Relaxed structures from a DFT study of interstitial H in amorphous Ga-Zn oxide (Ga:Zn = 2:1)

They can include metastable forms and reference structures, such as a clean host or a free molecule. Learned potentials proposed many of the starting structures, and made any amorphous part.

A periodic cell (Ga48HO96Zn24, charge +1), relaxed in r2SCAN:
169
Lattice="12.9038 0 0 0 12.9038 0 0 0 12.9038" pbc="T T T"
O 6.648 6.252 0.045
Ga 5.571 2.685 0.158
O 10.92 2.71 0.211
Zn 2.504 4.651 0.19
O 9.044 0.228 0.288
Ga 9.122 3.304 0.316
O 9.395 5.128 0.311
Ga 12.167 10.834 0.289
O 5.793 0.695 0.439
Ga 4.765 9.276 0.494
O 4.388 11.054 0.541
O 0.815 3.65 0.622
O 3.741 3.068 0.756
O 1.867 0.611 1.03
O 9.095 10.36 1.133
O 11.543 12.461 1.11
O 11.936 6.105 1.329
O 11.643 9.389 1.326
O 6.379 8.89 1.372
Ga 1.882 7.66 1.607
O 3.647 8.332 1.638
Ga 9.745 11.999 1.57
Ga 5.25 12.232 1.636
Ga 6.969 7.096 1.694
O 8.79 7.295 1.742
O 2.07 5.844 1.85
Ga 10.154 6.087 1.886
Zn 12.887 0.69 2.02
O 8.954 2.608 2.04
O 5.95 3.156 1.967
Zn 0.344 4.807 2.104
Ga 7.664 9.957 2.107
O 6.843 11.655 2.385
Ga 4.162 3.337 2.525
Zn 10.688 3.009 2.645
Ga 2.561 0.53 2.76
Ga 7.46 2.962 3.008
O 0.982 8.504 2.988
Ga 12.114 9.066 3.029
O 12.306 2.256 3.059
O 5.901 6.847 3.141
O 4.08 12.441 3.052
O 10.313 4.85 3.236
Ga 4.535 8.056 3.305
O 9.424 12.257 3.356
O 3.038 2.192 3.455
O 1.001 12.776 3.458
O 10.972 7.731 3.697
O 4.119 4.615 3.764
O 8.076 9.354 3.828
Ga 7.672 12.587 3.801
O 7.127 1.402 3.964
O 7.58 4.488 3.972
O 0.599 4.705 4.037
Zn 2.439 5.569 3.987
O 5.053 9.697 4.014
O 11.929 10.586 4.128
O 3.169 7.399 4.338
Zn 5.819 5.266 4.416
Zn 3.757 11.121 4.537
Ga 0.138 2.981 4.592
Ga 9.439 8.236 4.619
Zn 12.185 6.311 4.738
Ga 9.249 5.067 4.803
O 1.899 10.528 4.79
Zn 10.191 11.13 4.817
Ga 0.424 11.646 4.772
Ga 1.762 8.637 4.866
Ga 6.638 9.867 4.949
O 8.497 6.76 5.05
Ga 3.02 2.471 5.348
O 7.156 11.604 5.283
O 1.315 1.846 5.492
O 0.693 7.282 5.479
Zn 6.197 1.839 5.56
O 4.309 1.313 5.844
O 10.872 5.526 5.832
O 9.832 9.45 5.986
O 12.064 2.856 6.158
O 6.197 3.596 6.236
O 9.176 3.649 6.164
O 2.965 4.086 6.217
O 5.232 6.138 6.171
O 9.595 12.339 6.23
Zn 7.037 6.872 6.288
O 12.597 12.577 6.252
O 6.534 8.743 6.375
Zn 3.668 7.151 6.498
O 4.299 11.377 6.49
O 2.737 8.82 6.569
Ga 10.882 4.038 6.899
Ga 0.226 1.42 7.01
Ga 7.913 12.256 7.028
Ga 4.854 0.092 7.106
O 6.61 0.665 7.087
Zn 4.78 4.469 7.143
Ga 7.693 3.892 7.207
Ga 11.015 12.532 7.346
O 12.594 9.076 7.382
Zn 0.721 7.41 7.457
Ga 10.82 9.395 7.531
Ga 3.294 10.213 7.543
O 7.656 5.687 7.702
O 2.394 6.455 7.783
Ga 2.292 4.674 7.873
O 11.461 1.229 8.104
Ga 6.316 9.309 8.076
O 7.038 10.971 8.113
O 1.4 1.247 8.425
O 11.2 11.07 8.447
O 2.099 11.158 8.538
O 0.747 4.079 8.58
Zn 0.377 10.383 8.607
H 4.103 1.655 8.682
O 10.865 4.232 8.736
O 4.577 9.369 8.712
O 4.277 0.701 8.803
O 3.813 3.947 8.783
O 8.657 12.848 8.758
O 7.748 3.137 8.854
O 12.478 6.743 8.994
O 10.201 8.59 9.134
O 7.263 8.173 9.215
Ga 7.178 6.265 9.344
Zn 2.38 12.821 9.435
Ga 8.182 1.521 9.531
Ga 12.38 5.016 9.518
Zn 1.363 2.599 9.76
Zn 9.26 4.088 9.83
Ga 11.257 1.594 9.876
Ga 7.287 11.7 9.852
Ga 11.761 8.061 10.044
O 5.611 5.842 10.096
Ga 8.687 8.859 10.219
O 0.275 9.236 10.217
Zn 10.456 11.371 10.332
O 9.613 2.253 10.509
O 8.521 5.699 10.493
Ga 4.533 9.848 10.516
O 8.608 10.651 10.514
O 5.555 11.375 10.549
Ga 4.058 4.007 10.63
O 7.085 0.535 10.743
O 12.531 2.609 10.698
Zn 4.927 0.514 10.843
O 11.356 0.075 10.865
O 2.395 3.253 11.201
O 2.998 0.265 11.282
O 5.117 2.595 11.269
O 2.934 10.057 11.308
O 12.463 5.174 11.418
Ga 5.229 6.578 11.713
O 11.19 7.606 11.723
Ga 1.322 9.31 11.692
O 5.04 8.451 11.752
O 3.841 5.405 11.925
O 8.589 8.146 11.895
O 11.041 10.402 11.858
Ga 8.423 6.352 12.21
Ga 12.415 3.517 12.278
Ga 7.492 0.816 12.542
Zn 10.801 0.817 12.495
Zn 2.49 1.836 12.539
O 7.53 2.688 12.557
Ga 12.463 6.677 12.568
Zn 2.651 11.756 12.581
O 1.139 7.734 12.76
Zn 10.082 9.025 12.888
O 1.032 10.71 12.896

A periodic cell (Ga48HO96Zn24, charge +1), relaxed in HSE06:
169
Lattice="12.9038 0 0 0 12.9038 0 0 0 12.9038" pbc="T T T"
O 6.643 6.266 0.032
Ga 5.568 2.668 0.167
O 10.906 2.712 0.2
Zn 2.503 4.64 0.184
O 9.036 0.229 0.301
Ga 9.113 3.292 0.321
O 9.372 5.114 0.296
Ga 12.17 10.842 0.293
O 5.797 0.685 0.45
Ga 4.769 9.275 0.491
O 4.396 11.05 0.537
O 0.795 3.667 0.615
O 3.742 3.063 0.763
O 1.858 0.619 1.047
O 9.087 10.366 1.139
O 11.54 12.465 1.113
O 11.911 6.103 1.312
O 11.64 9.419 1.343
O 6.383 8.899 1.367
Ga 1.878 7.678 1.602
O 3.643 8.348 1.635
Ga 9.746 11.997 1.571
Ga 5.249 12.222 1.639
Ga 6.967 7.106 1.677
O 8.785 7.276 1.733
O 2.06 5.863 1.835
Ga 10.13 6.054 1.855
Zn 12.884 0.692 2.041
O 8.941 2.613 2.046
O 5.944 3.134 1.976
Zn 0.336 4.826 2.094
Ga 7.661 9.962 2.114
O 6.837 11.652 2.396
Ga 4.162 3.318 2.53
Zn 10.664 2.999 2.677
Ga 2.561 0.524 2.764
Ga 7.451 2.957 3.019
O 0.978 8.51 2.985
Ga 12.116 9.083 3.038
O 4.07 12.426 3.042
O 12.287 2.254 3.083
O 5.888 6.852 3.109
O 10.289 4.849 3.225
Ga 4.534 8.064 3.295
O 9.416 12.253 3.352
O 3.058 2.172 3.469
O 1.006 12.782 3.473
O 4.106 4.611 3.747
O 10.982 7.76 3.721
O 8.076 9.349 3.826
Ga 7.671 12.584 3.806
Zn 2.437 5.583 3.937
O 7.133 1.397 3.975
O 7.567 4.48 3.982
O 0.596 4.707 4.024
O 5.062 9.689 4.019
O 11.932 10.6 4.136
O 3.168 7.406 4.323
Zn 5.804 5.282 4.387
Zn 3.759 11.11 4.541
Ga 0.132 2.995 4.597
Ga 9.442 8.239 4.626
Zn 12.182 6.338 4.74
Ga 9.242 5.075 4.797
O 1.895 10.525 4.791
Zn 10.189 11.139 4.822
Ga 0.428 11.648 4.777
Ga 1.769 8.639 4.867
O 8.498 6.765 5.049
Ga 6.646 9.86 4.951
O 7.173 11.592 5.283
Ga 3.018 2.463 5.358
O 1.31 1.865 5.496
O 0.696 7.296 5.48
Zn 6.198 1.827 5.573
O 10.872 5.524 5.812
O 4.305 1.307 5.852
O 9.838 9.452 5.99
O 12.072 2.87 6.169
O 9.179 3.664 6.162
O 2.978 4.064 6.243
O 5.241 6.133 6.152
O 9.599 12.343 6.242
O 6.206 3.573 6.261
Zn 7.042 6.874 6.297
O 12.604 12.584 6.255
O 6.54 8.745 6.38
Zn 3.669 7.142 6.485
O 4.298 11.376 6.494
O 2.762 8.825 6.555
Ga 10.882 4.051 6.89
Ga 0.227 1.425 7.01
Ga 7.917 12.25 7.035
Ga 4.849 0.086 7.105
O 6.603 0.64 7.084
Zn 4.786 4.461 7.133
Ga 7.701 3.893 7.208
Ga 11.024 12.538 7.344
O 12.592 9.077 7.389
Zn 0.724 7.409 7.456
Ga 10.824 9.402 7.532
Ga 3.306 10.206 7.544
O 7.654 5.683 7.705
O 2.402 6.454 7.774
Ga 2.309 4.678 7.889
O 11.465 1.228 8.108
Ga 6.328 9.31 8.079
O 7.054 10.963 8.12
O 1.389 1.254 8.432
O 11.204 11.076 8.438
O 2.11 11.149 8.534
O 0.763 4.102 8.6
Zn 0.385 10.378 8.609
H 4.107 1.649 8.682
O 10.872 4.256 8.723
O 4.591 9.376 8.715
O 4.273 0.698 8.797
O 7.766 3.125 8.844
O 3.821 3.96 8.801
O 8.643 12.849 8.763
O 12.48 6.751 8.994
O 10.209 8.602 9.134
O 7.283 8.178 9.206
Ga 7.189 6.274 9.342
Zn 2.376 12.821 9.42
Ga 8.186 1.519 9.541
Ga 12.381 5.029 9.516
Zn 1.342 2.611 9.766
Zn 9.267 4.087 9.812
Ga 11.256 1.589 9.878
Ga 7.296 11.699 9.853
Ga 11.766 8.069 10.037
O 5.62 5.877 10.083
Ga 8.696 8.861 10.218
O 0.278 9.237 10.218
Zn 10.464 11.366 10.331
O 9.617 2.253 10.5
O 8.518 5.692 10.489
Ga 4.538 9.845 10.518
O 8.612 10.649 10.514
O 5.564 11.368 10.547
Ga 4.046 3.982 10.642
O 12.519 2.606 10.706
Zn 4.925 0.501 10.837
O 7.093 0.529 10.751
O 11.347 0.078 10.867
O 2.392 3.235 11.211
O 2.997 0.252 11.279
O 5.111 2.581 11.283
O 2.939 10.037 11.308
O 12.452 5.177 11.412
Ga 5.224 6.576 11.699
O 11.206 7.62 11.715
Ga 1.321 9.307 11.688
O 5.036 8.449 11.754
O 3.85 5.391 11.915
O 8.606 8.135 11.884
O 11.049 10.411 11.866
Ga 8.412 6.348 12.197
Ga 12.398 3.524 12.275
Ga 7.487 0.808 12.547
Zn 10.79 0.812 12.499
Zn 2.496 1.816 12.544
O 7.523 2.675 12.57
Ga 12.459 6.678 12.562
Zn 2.658 11.735 12.569
O 1.131 7.739 12.76
Zn 10.084 9.038 12.887
O 1.028 10.709 12.881

A periodic cell (Ga48HO96Zn24, charge -1), relaxed in r2SCAN:
169
Lattice="12.9038 0 0 0 12.9038 0 0 0 12.9038" pbc="T T T"
O 6.699 6.348 0.047
Ga 5.651 2.837 0.079
O 9.059 0.227 0.241
O 10.938 2.709 0.222
Ga 9.136 3.293 0.293
O 9.431 5.122 0.295
Ga 12.229 10.87 0.314
Zn 2.636 4.536 0.376
O 5.877 0.816 0.464
Ga 4.787 9.353 0.515
O 4.393 11.125 0.605
O 0.847 3.639 0.666
O 3.836 2.885 0.849
O 9.012 10.361 1.025
O 1.783 0.657 1.054
O 11.554 12.485 1.099
O 11.954 6.129 1.329
O 6.392 8.939 1.369
O 11.623 9.464 1.363
O 6.101 3.889 1.514
Ga 9.76 11.951 1.487
Ga 1.915 7.675 1.587
O 3.658 8.375 1.649
Ga 6.986 7.142 1.715
O 8.816 7.289 1.694
Ga 5.28 12.362 1.656
O 2.075 5.859 1.852
Ga 10.17 6.083 1.884
Zn 12.863 0.74 2.04
O 8.842 2.641 2.039
Zn 0.343 4.818 2.116
Ga 7.644 10.04 2.12
O 6.858 11.747 2.446
Ga 4.444 3.139 2.634
Zn 10.566 2.982 2.713
Ga 2.522 0.591 2.766
Ga 7.272 3.243 2.789
O 1.005 8.521 2.955
Ga 12.138 9.06 3.043
O 4.051 12.502 3.036
O 12.218 2.278 3.091
O 10.315 4.861 3.249
O 5.93 6.914 3.168
Ga 4.523 8.072 3.311
O 9.482 12.07 3.282
O 5.896 2.129 3.402
O 2.948 2.257 3.467
O 0.97 12.805 3.477
O 4.192 4.595 3.69
O 10.959 7.733 3.672
O 8.048 9.306 3.792
Zn 2.518 5.494 3.906
Ga 7.81 12.593 3.875
O 7.598 4.58 3.973
O 0.603 4.718 4.044
O 5.043 9.706 4.014
O 12.008 10.542 4.172
H 7.846 1.165 4.329
O 3.154 7.374 4.32
Zn 5.816 5.304 4.416
Zn 3.789 11.195 4.531
Ga 0.101 2.996 4.608
Ga 9.438 8.253 4.611
Zn 12.204 6.303 4.725
Ga 9.249 5.096 4.826
Ga 1.782 8.672 4.844
O 1.928 10.565 4.779
Zn 10.296 11.117 4.818
Ga 0.443 11.681 4.82
Ga 6.631 9.838 4.939
O 8.521 6.791 5.128
Zn 6.045 1.838 5.311
O 7.203 11.533 5.284
Ga 2.975 2.445 5.353
O 1.264 1.846 5.502
O 0.618 7.401 5.452
O 10.891 5.544 5.839
O 4.223 1.282 5.91
O 9.839 9.457 5.979
O 9.601 12.348 6.109
O 12.037 2.873 6.17
O 6.18 3.55 6.207
O 9.167 3.693 6.188
O 2.946 4.09 6.186
O 5.232 6.15 6.165
Zn 7.036 6.874 6.341
O 12.546 12.564 6.284
O 6.579 8.765 6.409
O 4.381 11.381 6.437
Zn 3.664 7.158 6.463
O 2.778 8.843 6.525
O 6.645 0.737 6.882
Ga 10.879 4.062 6.92
Ga 0.226 1.361 7.019
Ga 7.914 12.309 6.966
Zn 4.771 4.436 7.096
Ga 4.904 0.117 7.168
Ga 7.647 3.83 7.205
Zn 0.695 7.437 7.426
O 12.577 9.079 7.427
Ga 10.803 12.638 7.445
Ga 10.815 9.432 7.524
Ga 3.327 10.263 7.479
O 7.572 5.634 7.745
O 2.346 6.48 7.708
Ga 2.267 4.701 7.831
O 11.523 1.276 8.124
Ga 6.338 9.393 8.084
O 7.019 11.097 8.176
O 1.437 1.234 8.422
O 11.197 11.104 8.426
O 2.08 11.164 8.44
O 8.97 0.082 8.482
O 0.768 4.07 8.603
Zn 0.357 10.459 8.567
O 4.586 9.396 8.683
O 7.777 3.076 8.85
O 3.799 4.116 8.772
O 10.863 4.275 8.759
O 4.459 0.171 8.908
O 12.533 6.731 9.023
O 10.225 8.566 9.107
O 7.271 8.195 9.2
Zn 2.544 12.81 9.325
Ga 7.134 6.276 9.375
Ga 8.313 1.455 9.461
Ga 12.404 5 9.547
Zn 1.45 2.573 9.756
Zn 9.235 4.076 9.831
Ga 11.344 1.625 9.892
Ga 11.799 8.075 10.016
Ga 7.175 11.556 9.999
O 5.565 5.897 10.158
Ga 8.721 8.87 10.184
O 0.265 9.298 10.206
Zn 10.554 11.383 10.329
O 8.721 10.681 10.378
O 9.68 2.241 10.484
O 8.484 5.687 10.508
Ga 4.524 9.71 10.517
O 7.165 0.448 10.622
Zn 4.821 1.001 10.565
Ga 4.039 4.133 10.6
O 12.6 2.649 10.715
O 11.437 0.095 10.867
O 5.806 10.888 10.931
O 5.22 2.786 11.185
O 2.46 3.247 11.206
O 2.917 10.119 11.216
O 3.046 0.349 11.276
O 12.476 5.178 11.448
O 11.239 7.645 11.714
Ga 1.33 9.354 11.67
Ga 5.223 6.558 11.821
O 4.848 8.368 11.843
O 8.641 8.161 11.855
O 11.073 10.456 11.899
O 3.864 5.364 12.042
Ga 8.456 6.376 12.222
Ga 12.457 3.52 12.313
O 7.632 2.658 12.389
Ga 7.504 0.805 12.458
Zn 10.823 0.825 12.484
Zn 2.744 11.777 12.495
Zn 2.523 1.823 12.577
Ga 12.493 6.694 12.565
O 1.156 7.772 12.747
Zn 10.107 9.049 12.876
O 1.088 10.744 12.893

A periodic cell (Ga48HO96Zn24, charge -1), relaxed in HSE06:
169
Lattice="12.9038 0 0 0 12.9038 0 0 0 12.9038" pbc="T T T"
O 6.695 6.353 0.041
Ga 5.649 2.817 0.089
O 10.928 2.706 0.207
O 9.054 0.221 0.255
Ga 9.13 3.275 0.3
O 9.41 5.105 0.282
Ga 12.239 10.879 0.316
Zn 2.634 4.53 0.37
O 5.88 0.802 0.466
Ga 4.796 9.343 0.512
O 4.408 11.113 0.593
O 0.829 3.665 0.653
O 3.837 2.881 0.858
O 9.014 10.358 1.035
O 1.754 0.691 1.085
O 11.554 12.485 1.103
O 11.93 6.124 1.313
O 6.399 8.941 1.366
O 11.633 9.489 1.374
O 6.101 3.874 1.512
Ga 9.766 11.943 1.487
Ga 1.914 7.689 1.586
O 3.655 8.387 1.647
Ga 6.987 7.146 1.704
O 8.811 7.266 1.695
Ga 5.277 12.349 1.653
O 2.069 5.874 1.84
Ga 10.147 6.045 1.851
O 8.832 2.645 2.048
Zn 12.853 0.742 2.07
Zn 0.337 4.836 2.108
Ga 7.647 10.039 2.124
O 6.851 11.738 2.448
Ga 4.442 3.13 2.641
Ga 2.518 0.595 2.773
Zn 10.54 2.973 2.759
Ga 7.265 3.248 2.796
O 1.003 8.524 2.955
Ga 12.143 9.08 3.049
O 4.04 12.492 3.018
O 12.194 2.276 3.122
O 5.919 6.921 3.145
O 10.291 4.862 3.241
Ga 4.523 8.082 3.303
O 9.476 12.064 3.277
O 5.895 2.137 3.41
O 2.961 2.246 3.486
O 0.976 12.812 3.5
O 4.181 4.595 3.677
O 10.975 7.765 3.699
O 8.051 9.304 3.792
Zn 2.516 5.508 3.872
Ga 7.808 12.582 3.872
O 7.586 4.58 3.982
O 0.598 4.721 4.034
O 5.052 9.701 4.02
O 12.013 10.56 4.176
H 7.846 1.163 4.308
O 3.156 7.382 4.308
Zn 5.799 5.321 4.394
Zn 3.79 11.188 4.53
Ga 0.094 3.011 4.617
Ga 9.444 8.26 4.619
Zn 12.2 6.333 4.727
Ga 9.24 5.109 4.821
Ga 1.789 8.673 4.846
O 1.926 10.562 4.781
Zn 10.298 11.129 4.82
Ga 0.448 11.684 4.83
Ga 6.639 9.834 4.94
O 8.524 6.801 5.129
Zn 6.035 1.843 5.32
O 7.215 11.523 5.282
Ga 2.971 2.442 5.367
O 1.256 1.87 5.513
O 0.632 7.405 5.457
O 10.89 5.544 5.822
O 4.216 1.28 5.917
O 9.847 9.463 5.982
O 9.603 12.357 6.113
O 12.037 2.886 6.181
O 6.183 3.535 6.234
O 9.167 3.71 6.184
O 2.955 4.076 6.214
O 5.24 6.15 6.153
Zn 7.041 6.878 6.349
O 12.552 12.568 6.29
O 6.588 8.771 6.413
O 4.377 11.385 6.439
Zn 3.666 7.154 6.459
O 2.799 8.848 6.514
O 6.641 0.719 6.872
Ga 10.875 4.075 6.911
Ga 0.22 1.363 7.02
Ga 7.918 12.308 6.964
Zn 4.775 4.438 7.095
Ga 4.904 0.117 7.166
Ga 7.653 3.832 7.206
Zn 0.701 7.437 7.428
O 12.575 9.078 7.435
Ga 10.819 9.439 7.526
Ga 3.339 10.258 7.479
Ga 10.799 12.643 7.45
O 7.569 5.632 7.748
O 2.355 6.482 7.709
Ga 2.282 4.708 7.848
O 11.52 1.275 8.127
Ga 6.353 9.396 8.085
O 7.035 11.094 8.18
O 1.42 1.241 8.428
O 11.196 11.108 8.42
O 2.092 11.152 8.441
O 8.969 0.084 8.478
O 0.782 4.093 8.623
Zn 0.365 10.454 8.568
O 10.866 4.297 8.745
O 4.601 9.391 8.678
O 7.792 3.065 8.839
O 3.806 4.132 8.79
O 4.451 0.194 8.898
O 12.533 6.737 9.021
O 10.231 8.573 9.105
O 7.288 8.199 9.194
Zn 2.542 12.817 9.299
Ga 7.143 6.283 9.374
Ga 8.318 1.45 9.465
Ga 12.401 5.011 9.543
Zn 1.427 2.585 9.763
Zn 9.24 4.074 9.814
Ga 11.341 1.621 9.893
Ga 11.803 8.08 10.007
Ga 7.184 11.548 10.001
O 5.578 5.92 10.152
Ga 8.73 8.865 10.186
O 0.265 9.298 10.206
Zn 10.559 11.377 10.33
O 8.724 10.672 10.383
O 9.681 2.242 10.473
O 8.483 5.682 10.503
Ga 4.533 9.685 10.51
O 7.185 0.434 10.628
Zn 4.804 0.997 10.568
Ga 4.027 4.112 10.612
O 12.585 2.649 10.718
O 11.426 0.098 10.867
O 5.806 10.874 10.907
O 5.216 2.777 11.198
O 2.462 3.225 11.216
O 2.923 10.077 11.208
O 3.04 0.336 11.279
O 12.461 5.181 11.441
O 11.259 7.659 11.706
Ga 1.326 9.342 11.666
Ga 5.222 6.55 11.812
O 8.661 8.145 11.848
O 4.859 8.36 11.846
O 11.082 10.467 11.908
O 3.864 5.36 12.029
Ga 8.443 6.367 12.212
Ga 12.44 3.526 12.308
O 7.631 2.64 12.401
Ga 7.505 0.794 12.461
Zn 10.816 0.816 12.49
Zn 2.772 11.733 12.452
Zn 2.519 1.803 12.589
Ga 12.489 6.692 12.56
O 1.149 7.772 12.75
Zn 10.116 9.06 12.874
O 1.091 10.742 12.87

A periodic cell (Ga48HO96Zn24, charge +1), relaxed in r2SCAN:
169
Lattice="12.9038 0 0 0 12.9038 0 0 0 12.9038" pbc="T T T"
O 6.671 6.264 0.032
Zn 2.619 11.939 0.006
O 10.946 2.704 0.137
O 9.058 0.222 0.192
Ga 5.608 2.683 0.169
Zn 2.544 4.697 0.184
O 9.403 5.096 0.25
Ga 9.137 3.266 0.266
Ga 12.212 10.843 0.282
O 5.832 0.714 0.412
O 0.895 3.563 0.548
Ga 4.782 9.297 0.538
O 4.308 11.049 0.629
O 3.772 3.083 0.753
O 1.886 0.648 1.116
O 9.146 10.365 1.109
O 11.569 12.474 1.085
O 11.968 6.078 1.25
O 6.438 8.917 1.293
O 11.709 9.365 1.268
Ga 9.748 12.031 1.514
Ga 1.906 7.687 1.558
Ga 5.268 12.265 1.616
O 2.044 5.876 1.672
Ga 7.013 7.128 1.674
O 8.84 7.283 1.657
O 3.665 8.347 1.681
Ga 10.183 6.047 1.799
O 8.952 2.6 2.009
O 5.971 3.184 1.966
Zn 0.424 4.815 2.039
Zn 12.887 0.678 2.055
Ga 7.69 10 2.065
O 6.862 11.684 2.358
Ga 4.182 3.41 2.528
Zn 10.674 3.014 2.622
Ga 2.595 0.589 2.85
O 12.322 2.303 2.979
Ga 7.473 2.965 3.018
O 1.002 8.488 2.972
Ga 12.14 9.07 2.987
O 5.967 6.903 3.135
O 4.119 12.489 3.061
O 10.335 4.865 3.197
Ga 4.542 8.035 3.329
O 9.428 12.303 3.294
O 3.146 2.23 3.527
O 1.029 12.804 3.493
O 4.123 4.763 3.678
O 11 7.76 3.685
O 8.082 9.38 3.782
Ga 7.69 12.619 3.796
O 7.608 4.529 3.919
O 7.108 1.426 4.001
O 0.616 4.748 3.983
O 5.06 9.698 3.995
O 11.953 10.604 4.046
Zn 5.847 5.296 4.379
Zn 2.449 5.531 4.383
O 3.199 7.411 4.394
Ga 0.113 3.052 4.516
Zn 3.788 11.143 4.533
Ga 9.455 8.279 4.583
Zn 12.189 6.356 4.698
Ga 9.261 5.11 4.761
Ga 1.778 8.635 4.849
O 1.909 10.526 4.764
Zn 10.265 11.199 4.774
Ga 0.425 11.643 4.776
Ga 6.648 9.893 4.908
O 8.513 6.803 5.025
O 7.098 11.643 5.26
O 1.27 1.913 5.416
Ga 2.995 2.479 5.421
O 0.78 7.199 5.456
Zn 6.107 1.79 5.6
O 10.882 5.564 5.797
O 9.84 9.496 5.935
O 11.964 2.866 6.025
O 4.236 1.362 6.078
O 6.177 3.618 6.146
O 9.163 3.703 6.127
O 2.912 4.204 6.107
O 5.25 6.208 6.143
O 9.524 12.365 6.096
O 12.483 12.561 6.179
Zn 7.068 6.923 6.277
O 6.602 8.81 6.371
O 4.313 11.413 6.454
Zn 3.723 7.256 6.553
O 2.678 8.857 6.606
Ga 0.063 1.383 6.803
Ga 10.867 4.077 6.863
Ga 7.866 12.291 6.992
Zn 4.818 4.543 7.099
O 6.577 0.7 7.165
Ga 7.664 3.89 7.154
Ga 4.807 0.088 7.318
O 12.593 9.073 7.307
Zn 0.762 7.445 7.436
Ga 10.823 9.419 7.472
Ga 3.268 10.297 7.491
Ga 10.702 12.644 7.464
O 7.609 5.683 7.68
Ga 2.306 4.728 7.841
O 2.435 6.503 7.798
O 11.497 1.285 8.06
Ga 6.335 9.387 8.059
H 1.703 0.299 8.182
O 1.407 1.23 8.152
O 7.014 11.078 8.193
O 11.197 11.098 8.375
O 2 11.334 8.368
O 8.982 0.079 8.485
O 0.804 4.005 8.518
Zn 0.316 10.463 8.489
O 3.848 4.049 8.7
O 10.891 4.238 8.704
O 4.574 9.407 8.652
O 7.769 3.101 8.785
O 12.561 6.697 8.968
O 4.357 0.005 9.066
O 10.244 8.553 9.059
O 7.281 8.211 9.176
Ga 7.175 6.302 9.321
Ga 8.252 1.464 9.408
Ga 12.45 4.955 9.491
Zn 1.44 2.457 9.647
Ga 11.28 1.658 9.833
Zn 9.246 4.085 9.771
Ga 11.816 8.042 9.963
Ga 7.172 11.529 10.021
Zn 2.825 12.004 9.988
O 5.604 5.913 10.086
O 0.274 9.295 10.119
Ga 8.748 8.868 10.155
Zn 10.56 11.388 10.293
O 8.739 10.675 10.363
O 9.62 2.254 10.457
Ga 4.059 4.07 10.539
O 8.511 5.696 10.455
Ga 4.572 9.623 10.51
O 7.164 0.434 10.6
Zn 4.701 1.047 10.601
O 12.593 2.667 10.602
O 11.434 0.12 10.797
O 2.895 10.199 10.947
O 5.854 10.78 10.972
O 2.485 3.137 11.051
O 5.226 2.762 11.235
O 12.548 5.184 11.393
O 3.039 0.305 11.485
Ga 1.348 9.398 11.581
Ga 5.223 6.53 11.749
O 11.249 7.626 11.657
O 8.634 8.151 11.832
O 11.086 10.446 11.848
O 3.814 5.383 11.862
O 4.735 8.319 11.857
Ga 12.453 3.519 12.229
Ga 8.445 6.359 12.173
Ga 7.49 0.783 12.421
Zn 10.832 0.802 12.436
O 7.546 2.651 12.505
Ga 12.532 6.718 12.516
Zn 2.411 1.941 12.607
O 1.18 7.842 12.686
Zn 10.124 9.037 12.832
O 1.083 10.768 12.819
